Relaxed structures from a DFT study of an O vacancy in a stack of amorphous Ta2O5 between TiN(001) electrodes

They can include metastable forms and reference structures, such as a clean host or a free molecule. Learned potentials proposed many of the starting structures, and made any amorphous part.

A periodic cell (N65O99Ta40Ti65), relaxed in HSE06:
269
Lattice="10.79 0 0 0 10.79 0 -0.1678 -0.109 26.7477" pbc="T T T"
N 1.41 1.355 0.044
N 5.56 2.158 0.048
Ti 1.073 3.432 0.019
Ti 5.105 4.288 0.035
N 10.496 9.647 0.024
Ti 5.962 0.034 0.118
N 8.039 0.498 0.114
Ti 10.083 0.82 0.09
Ti 7.644 2.597 0.116
N 3.066 3.809 0.051
N 7.198 4.667 0.123
N 0.555 5.483 0.069
Ti 2.715 5.826 0.095
N 4.723 6.315 0.1
Ti 0.1 7.607 0.123
Ti 4.291 8.417 0.063
Ti 8.453 9.287 0.091
Ti 1.804 10.167 0.129
Ti 6.707 6.654 0.158
N 3.876 10.469 0.155
Ti 9.656 3.056 2.038
Ti 6.305 8.852 2.016
N 10.109 0.934 2.127
N 3.469 1.761 2.138
Ti 5.566 2.141 2.118
N 0.991 3.426 2.103
N 5.13 4.242 2.139
N 9.284 5.078 2.143
Ti 0.588 5.503 2.128
N 2.629 5.895 2.124
N 6.781 6.734 2.119
Ti 8.896 7.084 2.055
N 0.166 7.561 2.132
Ti 2.26 7.965 2.102
N 8.44 9.214 2.105
N 1.8 10.059 2.13
N 5.957 0.099 2.184
Ti 8.019 0.554 2.213
Ti 1.409 1.347 2.191
N 7.61 2.574 2.173
Ti 3.058 3.861 2.165
Ti 7.21 4.6 2.192
Ti 4.665 6.302 2.181
N 4.294 8.39 2.175
Ti 10.533 9.621 2.159
Ti 3.862 10.485 2.187
Ti 0.109 7.603 4.141
N 1.396 1.335 4.248
Ti 7.622 2.582 4.238
N 9.692 3.006 4.208
Ti 0.985 3.381 4.23
N 3.052 3.832 4.246
Ti 2.643 5.876 4.173
Ti 6.778 6.769 4.198
N 8.871 7.144 4.213
N 2.216 7.985 4.237
N 6.374 8.809 4.212
Ti 8.417 9.206 4.245
Ti 1.806 10.091 4.169
Ti 5.96 0.06 4.28
N 8.035 0.501 4.256
Ti 10.121 0.919 4.254
Ti 3.457 1.799 4.304
N 5.549 2.167 4.253
Ti 5.114 4.265 4.32
N 7.212 4.666 4.261
Ti 9.307 5.07 4.312
N 0.553 5.497 4.269
N 4.717 6.321 4.251
Ti 4.361 8.366 4.329
N 10.518 9.636 4.288
N 3.882 10.467 4.287
Ti 8.047 0.526 6.299
Ti 1.382 1.317 6.287
N 3.464 1.764 6.345
Ti 3.067 3.805 6.344
N 5.121 4.251 6.342
Ti 7.193 4.66 6.325
N 9.274 5.08 6.335
N 2.639 5.905 6.348
Ti 4.693 6.338 6.336
N 6.792 6.742 6.35
Ti 8.863 7.115 6.335
N 0.139 7.557 6.33
Ti 2.215 7.991 6.331
N 1.803 10.055 6.327
N 5.963 0.078 6.361
N 10.114 0.922 6.373
Ti 5.607 2.144 6.423
N 7.637 2.592 6.352
Ti 9.651 3.03 6.357
N 0.971 3.416 6.359
Ti 0.554 5.545 6.418
N 4.29 8.397 6.381
Ti 6.378 8.834 6.368
N 8.457 9.219 6.367
Ti 10.564 9.576 6.423
Ti 3.835 10.484 6.395
Ti 5.082 4.371 8.322
Ti 6.1 0.016 8.399
N 8.058 0.522 8.44
Ti 10.114 1.015 8.418
N 1.395 1.337 8.403
Ti 3.363 1.851 8.375
Ti 7.698 2.54 8.42
Ti 0.983 3.342 8.422
Ti 9.295 5.053 8.357
Ti 2.62 5.846 8.41
N 4.675 6.322 8.45
N 8.865 7.152 8.379
N 2.199 7.967 8.368
Ti 4.343 8.289 8.415
Ti 1.785 10.051 8.443
N 5.547 2.178 8.473
N 9.707 2.988 8.458
N 3.049 3.856 8.454
N 7.212 4.668 8.542
N 0.557 5.455 8.503
Ti 6.775 6.841 8.469
Ti 0.155 7.553 8.482
N 6.37 8.803 8.501
Ti 8.367 9.18 8.468
N 10.485 9.647 8.46
N 3.901 10.48 8.482
O 6.661 6.528 10.358
O 5.815 0.199 10.524
O 3.644 1.723 10.499
Ta 5.663 2.107 10.481
O 7.447 2.893 10.507
O 5.214 4.189 10.465
O 9.282 5.071 10.527
Ta 10.646 9.474 10.518
O 1.776 10.006 10.511
Ta 3.634 10.512 10.455
O 10.398 0.83 10.649
O 0.898 3.439 10.612
Ta 0.404 5.576 10.599
O 0.205 7.506 10.57
O 8.678 9.24 10.637
O 2.449 5.732 10.678
O 4.194 8.654 10.666
Ta 7.414 4.934 10.809
Ta 3.986 5.155 11.545
Ta 0.479 2.02 11.83
O 4.609 6.651 12.333
O 8.362 6.945 12.279
O 5.666 1.977 12.489
O 10.328 9.332 12.543
O 4.212 10.473 12.511
O 1.461 0.644 12.638
O 6.669 4.687 12.587
O 0.26 5.271 12.567
Ta 8.334 8.656 12.572
Ta 4.198 8.505 12.702
O 6.374 9.104 12.658
O 9.914 2.68 12.953
O 3.645 4.124 12.988
O 2.374 8.712 12.978
Ta 6.018 0.265 13.114
O 7.954 0.322 13.21
O 1.506 3.128 13.567
Ta 1.024 9.908 13.861
Ta -0.05 4.247 14.097
O 7.637 2.833 14.283
O 10.38 0.292 14.533
Ta 6.508 4.288 14.461
O 4.538 8.185 14.536
O 8.68 8.491 14.511
Ta 8.841 1.328 14.655
Ta 2.908 3.816 14.831
O 5.627 0.133 14.904
O 9.791 5.815 14.898
O 0.494 8.355 14.898
O 6.313 6.117 14.957
O 4.972 3.529 15.194
O 3.616 5.621 15.285
O 2.058 10.542 15.322
O 9.818 3.002 15.503
O 1.262 4.586 15.472
Ta 9.809 7.515 15.652
O 2.874 2.25 15.885
Ta 4.797 6.923 15.93
O 7.881 0.538 15.983
O 7.153 4.186 16.495
Ta 6.07 10.684 16.814
Ta 2.156 0.784 16.929
O 8.176 7.384 16.853
O 5.466 8.796 16.932
O 0.495 1.552 17.024
O 5.742 1.75 17.245
O 3.39 7.381 17.227
Ta 10.302 3.287 17.423
O 4.085 10.712 17.427
Ta 5.571 3.564 17.483
O 9.314 4.956 17.54
O 5.707 5.896 17.48
O -0.05 7.752 17.456
Ta 7.661 5.884 17.713
O 3.731 3.891 17.812
O 1.883 9.758 17.888
O 1.021 3.979 18.193
Ta 3.669 8.907 18.211
O 7.238 10.479 18.301
O 10.053 10.18 18.413
O 9.396 2.606 18.843
O 2.353 1.557 18.869
Ta 0.43 8.726 18.972
O 6.153 3.678 19.202
Ta 2.561 3.704 19.302
O 7.828 6.389 19.521
O 4.916 8.925 19.636
Ta 8.589 10.296 19.633
O 2.395 8.137 19.681
O 2.652 5.371 19.992
O 9.442 8.535 19.993
O 0.349 7.018 20.235
O 1.009 10.337 20.339
O 6.025 1.032 20.488
O 3.862 2.847 20.502
O 9.679 4.769 20.57
Ta 2.089 0.917 20.718
O 9.182 0.923 20.71
Ta 9.308 6.597 20.73
O 1.226 2.925 20.805
O 7.318 9.491 20.811
Ta 9.355 2.863 20.862
Ta 5.521 10.058 21.029
O 3.633 0.01 21.101
Ta 5.683 2.857 21.101
Ta 2.146 6.835 21.25
O 7.639 3.111 21.261
O 5.581 4.525 22.131
O 3.784 6.469 22.094
O 1.098 5.391 22.222
O 8.929 6.815 22.509
O 1.5 1.309 22.622
O 9.985 2.939 22.672
O 1.799 8.005 22.703
O 5.5 9.285 22.704
O 5.45 1.979 22.773
Ta 1.342 3.628 22.804
O 10.335 9.859 22.791
O 3.088 3.897 23.074
Ta 4.599 5.373 23.477
Ta 0.461 0.137 23.766
O 5.786 6.714 24.172
Ta 9.037 6.949 24.516
O 7.871 8.499 24.481
O 0.659 3.413 24.625
O 9.015 5.007 24.61
Ta 2.13 7.816 24.617
Ta 5.892 8.783 24.562
Ta 5.415 1.913 24.657
O 7.49 2.485 24.734
Ta 9.339 3.035 24.706
O 2.85 6.056 24.657
O 0.043 7.409 24.731
O 3.944 8.488 24.733
O 5.864 -0.024 24.807
O 9.931 1.06 24.776
O 5.089 3.971 24.803
O 1.593 9.816 24.799
O 3.592 1.603 24.856
N 8.676 7.046 26.635
Ti 3.25 1.67 26.717
N 9.547 2.893 26.724
Ti 9.138 4.979 26.739
N 2.029 7.867 26.721
N 6.197 8.652 26.674

A periodic cell (N65O99Ta40Ti65, net moment 1 μB), relaxed in HSE06:
269
Lattice="10.79 0 0 0 10.79 0 -0.1678 -0.109 26.7477" pbc="T T T"
Ti 1.078 3.47 0.033
Ti 2.717 5.838 0.02
N 10.501 9.651 0.012
Ti 5.958 0.027 0.097
N 8.029 0.504 0.1
Ti 10.09 0.847 0.074
N 1.412 1.354 0.054
N 5.549 2.15 0.052
Ti 7.658 2.557 0.108
N 3.055 3.812 0.05
Ti 5.082 4.303 0.082
N 7.208 4.679 0.096
N 0.571 5.484 0.075
N 4.708 6.325 0.092
Ti 6.703 6.677 0.107
Ti 0.119 7.558 0.119
Ti 4.261 8.37 0.124
Ti 8.487 9.321 0.101
Ti 1.75 10.147 0.131
N 3.873 10.487 0.168
Ti 9.655 3.069 2.027
Ti 8.869 7.081 2.023
Ti 6.311 8.859 2.027
N 10.104 0.936 2.126
N 3.464 1.772 2.134
Ti 5.547 2.14 2.106
N 0.98 3.427 2.096
N 5.134 4.242 2.134
N 9.275 5.08 2.12
Ti 0.546 5.527 2.133
N 2.639 5.902 2.121
N 6.771 6.743 2.107
N 0.159 7.577 2.13
Ti 2.253 7.985 2.102
N 8.435 9.223 2.097
Ti 10.527 9.617 2.145
N 1.801 10.063 2.141
N 5.96 0.106 2.181
Ti 8.02 0.556 2.21
Ti 1.413 1.336 2.194
N 7.602 2.585 2.156
Ti 3.062 3.846 2.18
Ti 7.211 4.624 2.166
Ti 4.703 6.309 2.163
N 4.291 8.403 2.183
Ti 3.865 10.5 2.185
Ti 0.106 7.596 4.135
N 1.392 1.352 4.242
Ti 7.618 2.572 4.199
N 9.689 3.018 4.201
Ti 0.987 3.403 4.195
N 3.045 3.836 4.234
Ti 5.095 4.282 4.226
N 7.207 4.676 4.216
N 0.555 5.508 4.244
N 4.704 6.329 4.232
Ti 6.772 6.79 4.224
N 8.87 7.161 4.192
N 2.211 7.99 4.233
N 6.374 8.824 4.223
Ti 8.452 9.247 4.182
Ti 1.772 10.084 4.19
Ti 5.964 0.071 4.311
N 8.034 0.516 4.259
Ti 10.118 0.942 4.276
Ti 3.45 1.8 4.311
N 5.544 2.173 4.252
Ti 9.297 5.07 4.313
Ti 2.641 5.888 4.282
Ti 4.334 8.365 4.256
N 10.515 9.651 4.286
N 3.872 10.481 4.282
Ti 8.023 0.536 6.315
Ti 1.39 1.325 6.285
N 7.63 2.601 6.337
Ti 9.648 3.052 6.349
Ti 3.033 3.836 6.294
N 5.118 4.268 6.323
Ti 7.224 4.655 6.269
N 9.26 5.101 6.316
Ti 0.52 5.557 6.35
N 2.629 5.924 6.335
Ti 4.711 6.39 6.33
N 6.787 6.766 6.312
Ti 8.85 7.142 6.325
N 0.136 7.574 6.326
Ti 2.193 8.009 6.33
N 1.795 10.073 6.325
N 5.964 0.104 6.377
N 10.106 0.936 6.378
N 3.466 1.774 6.367
Ti 5.599 2.159 6.424
N 0.961 3.43 6.366
N 4.295 8.411 6.367
Ti 6.402 8.881 6.362
N 8.448 9.235 6.372
Ti 10.534 9.581 6.447
Ti 3.878 10.46 6.384
Ti 5.129 4.393 8.32
N 7.189 4.685 8.309
Ti 9.232 5.073 8.309
Ti 2.667 5.881 8.327
Ti 6.122 0.046 8.413
Ti 10.104 1.029 8.419
N 1.393 1.367 8.402
Ti 3.347 1.916 8.379
Ti 0.941 3.354 8.443
N 3.036 3.869 8.394
Ti 6.749 6.805 8.38
N 8.857 7.166 8.391
N 2.212 7.992 8.365
Ti 1.77 10.048 8.424
N 8.05 0.551 8.454
N 5.547 2.22 8.469
Ti 7.673 2.646 8.453
N 9.699 3.022 8.451
N 4.674 6.33 8.457
Ti 0.124 7.583 8.483
Ti 4.32 8.294 8.455
N 6.373 8.811 8.475
Ti 8.4 9.171 8.521
N 10.479 9.676 8.464
N 3.898 10.502 8.486
N 0.558 5.477 8.552
O 6.597 6.373 10.338
O 9.352 5.117 10.434
O 5.827 0.263 10.518
O 3.655 1.717 10.46
Ta 5.717 2.222 10.492
O 4.964 4.128 10.461
Ta 10.661 9.516 10.518
O 1.811 10.025 10.49
Ta 3.673 10.536 10.452
O 7.393 3.225 10.573
O 0.897 3.437 10.628
O 2.443 5.745 10.64
O 0.226 7.525 10.578
O 10.41 0.829 10.67
Ta 0.437 5.611 10.672
O 4.215 8.655 10.652
O 8.668 9.201 10.656
Ta 7.608 5.236 11.235
Ta 3.906 5.126 11.613
Ta 0.479 2.042 11.882
O 8.321 6.849 12.246
O 4.616 6.643 12.307
O 5.665 1.974 12.48
O 10.295 9.305 12.549
O 4.237 10.451 12.51
O 1.441 0.589 12.633
O 0.268 5.286 12.554
Ta 8.339 8.666 12.591
O 6.392 9.07 12.645
Ta 4.189 8.481 12.695
O 6.608 4.706 12.762
O 9.84 2.655 12.941
O 2.367 8.684 12.956
Ta 6.036 0.266 13.096
O 3.524 4.157 13.086
O 7.981 0.189 13.189
O 1.45 3.008 13.58
Ta 1.036 9.907 13.867
Ta -0.059 4.182 14.118
O 7.464 2.632 14.307
O 10.375 0.255 14.541
O 4.492 8.133 14.535
O 8.67 8.406 14.462
Ta 6.471 4.185 14.605
Ta 8.825 1.274 14.684
O 5.629 0.1 14.886
Ta 2.784 3.809 14.932
O 9.877 5.822 14.905
O 0.473 8.346 14.901
O 6.217 6.059 15.012
O 4.887 3.543 15.284
O 2.051 10.496 15.338
O 3.455 5.611 15.365
O 9.699 2.931 15.506
Ta 9.835 7.488 15.686
O 1.081 4.197 15.785
O 2.903 2.155 15.871
Ta 4.733 6.887 15.945
O 7.884 0.421 15.988
O 7.149 4.143 16.524
O 8.148 7.387 16.828
Ta 6.057 10.653 16.803
Ta 2.163 0.766 16.947
O 5.427 8.755 16.922
O 0.528 1.593 17.03
O 5.763 1.729 17.243
O 3.37 7.341 17.291
Ta 10.386 3.36 17.36
O 4.09 10.693 17.445
Ta 5.536 3.539 17.532
O 9.306 4.989 17.493
O 5.685 5.842 17.509
O -0.039 7.714 17.48
Ta 7.648 5.891 17.709
O 3.693 3.826 17.824
O 1.888 9.726 17.902
Ta 3.675 8.886 18.231
O 7.214 10.43 18.299
O 1.006 4.045 18.353
O 10.06 10.156 18.398
O 9.484 2.687 18.819
O 2.361 1.539 18.885
Ta 0.444 8.715 18.99
O 6.116 3.657 19.243
Ta 2.559 3.7 19.359
O 7.835 6.399 19.509
O 4.94 8.893 19.642
Ta 8.589 10.282 19.61
O 2.407 8.129 19.714
O 2.748 5.37 20.039
O 9.453 8.534 19.998
O 0.36 7.014 20.259
O 1.016 10.331 20.342
O 6.024 1.008 20.487
O 9.183 0.927 20.65
O 3.853 2.79 20.556
O 9.671 4.787 20.598
Ta 2.112 0.901 20.729
Ta 9.307 6.607 20.739
O 1.239 2.913 20.831
Ta 9.369 2.866 20.822
O 7.339 9.489 20.828
Ta 5.535 10.033 21.028
O 3.643 -0.033 21.105
Ta 5.685 2.823 21.129
O 7.648 3.087 21.232
Ta 2.164 6.82 21.261
O 5.593 4.517 22.146
O 1.107 5.386 22.227
O 3.792 6.485 22.151
O 8.915 6.839 22.513
O 1.52 1.296 22.634
O 9.996 2.928 22.653
O 1.808 8.014 22.708
O 5.502 9.242 22.703
O 5.465 1.955 22.79
Ta 1.347 3.622 22.813
O 10.336 9.861 22.781
O 3.092 3.906 23.093
Ta 4.621 5.355 23.491
Ta 0.461 0.136 23.76
O 5.812 6.694 24.222
Ta 9.032 6.949 24.522
O 7.863 8.516 24.49
O 0.656 3.411 24.627
O 9.027 5.006 24.585
Ta 2.129 7.834 24.605
Ta 5.901 8.781 24.555
Ta 5.433 1.927 24.684
O 7.491 2.477 24.722
Ta 9.341 3.034 24.687
O 2.821 6.051 24.69
O 0.044 7.408 24.726
O 5.854 -0.03 24.798
O 9.93 1.059 24.77
O 5.093 3.96 24.809
O 3.953 8.475 24.774
O 1.6 9.819 24.794
O 3.59 1.61 24.857
N 8.682 7.052 26.628
Ti 3.24 1.637 26.689
N 9.55 2.902 26.713
Ti 9.076 4.965 26.707
N 2.026 7.867 26.72
N 6.18 8.652 26.668

A periodic cell (N65O99Ta40Ti65, net moment 0.6 μB), relaxed in HSE06:
269
Lattice="10.79 0 0 0 10.79 0 -0.1678 -0.109 26.7477" pbc="T T T"
N 1.403 1.341 0.041
N 5.539 2.132 0.032
Ti 1.06 3.464 0.023
N 3.043 3.799 0.037
Ti 2.702 5.821 0.004
N 10.486 9.639 0.006
Ti 5.946 0.009 0.077
N 8.015 0.49 0.08
Ti 10.075 0.849 0.058
Ti 7.648 2.524 0.097
Ti 5.069 4.284 0.076
N 7.198 4.668 0.09
N 0.556 5.471 0.062
N 4.696 6.308 0.076
Ti 6.681 6.676 0.087
Ti 0.116 7.521 0.11
Ti 4.247 8.35 0.121
Ti 8.477 9.315 0.086
Ti 1.729 10.133 0.121
N 3.863 10.476 0.158
Ti 9.645 3.056 2.013
Ti 8.858 7.069 2.015
Ti 6.293 8.83 2.013
N 10.093 0.92 2.115
N 3.451 1.76 2.117
Ti 5.527 2.134 2.111
N 7.589 2.571 2.142
N 0.969 3.412 2.09
N 5.122 4.224 2.126
Ti 7.193 4.62 2.147
N 9.262 5.064 2.112
Ti 0.535 5.515 2.128
N 2.628 5.888 2.11
Ti 4.69 6.275 2.145
N 6.753 6.725 2.098
N 0.149 7.564 2.117
Ti 2.235 7.981 2.102
N 8.423 9.206 2.079
Ti 10.523 9.602 2.131
N 1.792 10.05 2.13
N 5.949 0.092 2.162
Ti 8.01 0.528 2.188
Ti 1.41 1.318 2.176
Ti 3.055 3.82 2.166
N 4.274 8.385 2.171
Ti 3.849 10.496 2.171
Ti 0.098 7.558 4.122
N 8.023 0.498 4.237
N 1.376 1.339 4.225
N 5.531 2.158 4.235
Ti 7.626 2.542 4.192
N 9.677 3 4.179
Ti 0.953 3.4 4.189
N 3.033 3.822 4.224
Ti 5.098 4.285 4.21
N 7.196 4.657 4.207
N 0.539 5.491 4.244
N 4.698 6.316 4.228
Ti 6.755 6.783 4.222
N 8.854 7.145 4.186
N 2.196 7.972 4.226
Ti 4.312 8.337 4.232
N 6.367 8.806 4.209
Ti 8.45 9.246 4.152
Ti 1.751 10.057 4.179
Ti 5.96 0.044 4.304
Ti 10.101 0.932 4.265
Ti 3.437 1.784 4.301
Ti 9.265 5.043 4.304
Ti 2.638 5.878 4.278
N 10.501 9.63 4.27
N 3.861 10.466 4.267
Ti 7.99 0.502 6.293
Ti 1.414 1.312 6.271
N 7.611 2.576 6.334
Ti 9.674 3.042 6.315
N 0.954 3.419 6.346
Ti 3.016 3.822 6.292
N 5.108 4.254 6.314
Ti 7.205 4.638 6.268
N 9.247 5.086 6.313
Ti 0.51 5.55 6.348
N 2.619 5.911 6.333
Ti 4.696 6.365 6.345
N 6.776 6.745 6.307
Ti 8.845 7.133 6.32
N 0.127 7.561 6.32
Ti 2.178 7.986 6.32
Ti 6.387 8.859 6.342
N 1.788 10.054 6.317
N 5.943 0.084 6.356
N 10.1 0.917 6.354
N 3.455 1.76 6.36
Ti 5.531 2.134 6.35
N 4.282 8.394 6.36
N 8.432 9.22 6.36
Ti 10.523 9.564 6.433
Ti 3.878 10.453 6.364
Ti 5.148 4.383 8.324
N 7.179 4.656 8.328
Ti 9.18 5.039 8.309
Ti 2.678 5.88 8.329
Ti 6.089 0.03 8.377
N 8.037 0.512 8.406
Ti 10.096 1.005 8.391
N 1.376 1.356 8.382
Ti 3.311 1.909 8.366
N 5.531 2.207 8.44
Ti 7.729 2.588 8.425
N 9.676 3.004 8.438
Ti 0.895 3.347 8.416
N 3.024 3.853 8.393
Ti 6.731 6.794 8.383
N 8.849 7.161 8.381
N 2.205 7.976 8.369
N 6.371 8.807 8.449
N 10.473 9.658 8.444
Ti 1.758 10.015 8.415
N 4.678 6.316 8.487
Ti 0.116 7.563 8.483
Ti 4.305 8.279 8.454
Ti 8.402 9.18 8.521
N 3.872 10.484 8.483
N 0.544 5.459 8.551
O 5.776 0.267 10.423
O 3.572 1.706 10.407
O 7.463 2.667 10.378
O 9.295 5.119 10.426
O 6.677 6.519 10.374
Ta 5.687 2.215 10.487
O 5.035 4.152 10.476
Ta 10.678 9.51 10.496
O 1.82 10.016 10.488
Ta 3.687 10.547 10.464
O 0.842 3.458 10.621
O 0.213 7.511 10.578
O 10.427 0.828 10.661
Ta 0.449 5.581 10.661
O 2.444 5.727 10.7
O 4.257 8.677 10.688
O 8.677 9.255 10.692
Ta 7.807 5.691 11.452
Ta 3.97 5.166 11.628
Ta 0.446 2.056 11.889
O 4.693 6.69 12.305
O 5.485 2.057 12.418
O 8.381 7.118 12.438
O 0.122 5.288 12.531
O 10.371 9.409 12.547
O 4.33 10.563 12.515
O 6.875 4.574 12.64
O 1.466 0.665 12.652
Ta 4.355 8.581 12.723
Ta 8.422 9.037 12.701
O 6.4 9.26 12.762
O 9.813 2.609 12.996
O 2.503 8.811 12.995
O 3.605 4.191 13.107
O 8.054 0.219 13.153
Ta 6.071 0.488 13.262
O 1.445 3.118 13.537
Ta 1.142 9.946 13.878
Ta 10.674 4.198 14.13
O 7.152 2.232 14.274
Ta 6.511 4.125 14.482
O 8.741 8.595 14.521
O 10.386 0.269 14.561
O 4.567 8.131 14.553
Ta 8.852 1.281 14.761
Ta 2.811 3.809 14.934
O 6.108 5.943 14.875
O 9.972 5.902 14.929
O 0.527 8.39 14.871
O 5.535 0.113 14.974
O 4.86 3.561 15.426
O 3.375 5.621 15.36
O 2.096 10.519 15.367
O 9.584 2.953 15.522
Ta 9.886 7.559 15.7
O 1.057 4.133 15.785
O 2.888 2.153 15.885
Ta 4.71 6.837 15.93
O 7.902 0.326 16.005
O 7.132 4.11 16.555
O 8.142 7.327 16.742
Ta 6.075 10.602 16.849
Ta 2.161 0.789 16.985
O 0.51 1.597 17.011
O 5.438 8.743 16.963
O 3.342 7.369 17.248
O 5.79 1.673 17.301
Ta 10.408 3.377 17.366
Ta 5.516 3.478 17.43
O 5.687 5.897 17.435
O 9.324 4.976 17.474
O -0.042 7.763 17.484
O 4.091 10.681 17.485
Ta 7.645 5.852 17.66
O 3.673 3.853 17.844
O 1.885 9.735 17.914
Ta 3.675 8.881 18.232
O 1.002 4.069 18.383
O 10.075 10.193 18.445
O 7.237 10.415 18.352
O 9.513 2.686 18.83
O 2.341 1.553 18.892
Ta 0.451 8.749 19.02
O 6.022 3.673 19.22
Ta 2.574 3.715 19.358
O 7.847 6.391 19.462
O 2.408 8.133 19.719
O 4.94 8.89 19.662
Ta 8.599 10.298 19.661
O 9.448 8.545 20.014
O 2.768 5.381 20.065
O 0.354 7.028 20.259
O 1.042 10.342 20.361
O 6.004 1.019 20.465
O 3.805 2.756 20.585
O 9.687 4.804 20.593
O 9.198 0.945 20.695
Ta 9.29 6.612 20.72
Ta 2.127 0.929 20.755
O 1.209 2.919 20.849
Ta 9.382 2.882 20.813
O 7.349 9.528 20.895
Ta 5.687 2.841 21.036
Ta 5.528 10.034 21.034
O 3.649 -0.016 21.142
O 7.647 3.112 21.179
Ta 2.155 6.819 21.258
O 5.576 4.517 22.116
O 1.093 5.402 22.235
O 3.775 6.501 22.178
O 8.885 6.834 22.498
O 1.507 1.295 22.648
O 9.98 2.956 22.66
O 1.793 8.03 22.702
O 5.473 9.217 22.7
O 5.49 1.977 22.761
Ta 1.329 3.635 22.812
O 10.323 9.848 22.771
O 3.079 3.917 23.091
Ta 4.622 5.336 23.468
Ta 0.446 0.121 23.755
O 5.815 6.679 24.218
Ta 9.017 6.942 24.503
O 7.857 8.518 24.486
Ta 5.891 8.763 24.541
Ta 5.427 1.924 24.624
O 0.643 3.406 24.627
O 9.006 5.001 24.578
Ta 2.119 7.825 24.582
O 7.48 2.464 24.717
Ta 9.33 3.029 24.677
O 2.782 6.042 24.704
O 0.029 7.394 24.715
O 5.839 -0.038 24.783
O 9.914 1.05 24.754
O 3.583 1.599 24.834
O 5.089 3.948 24.796
O 3.941 8.457 24.773
O 1.583 9.806 24.794
N 8.672 7.037 26.61
Ti 3.239 1.625 26.657
N 9.536 2.889 26.705
Ti 9.052 4.943 26.702
N 2.011 7.853 26.711
N 6.165 8.64 26.653
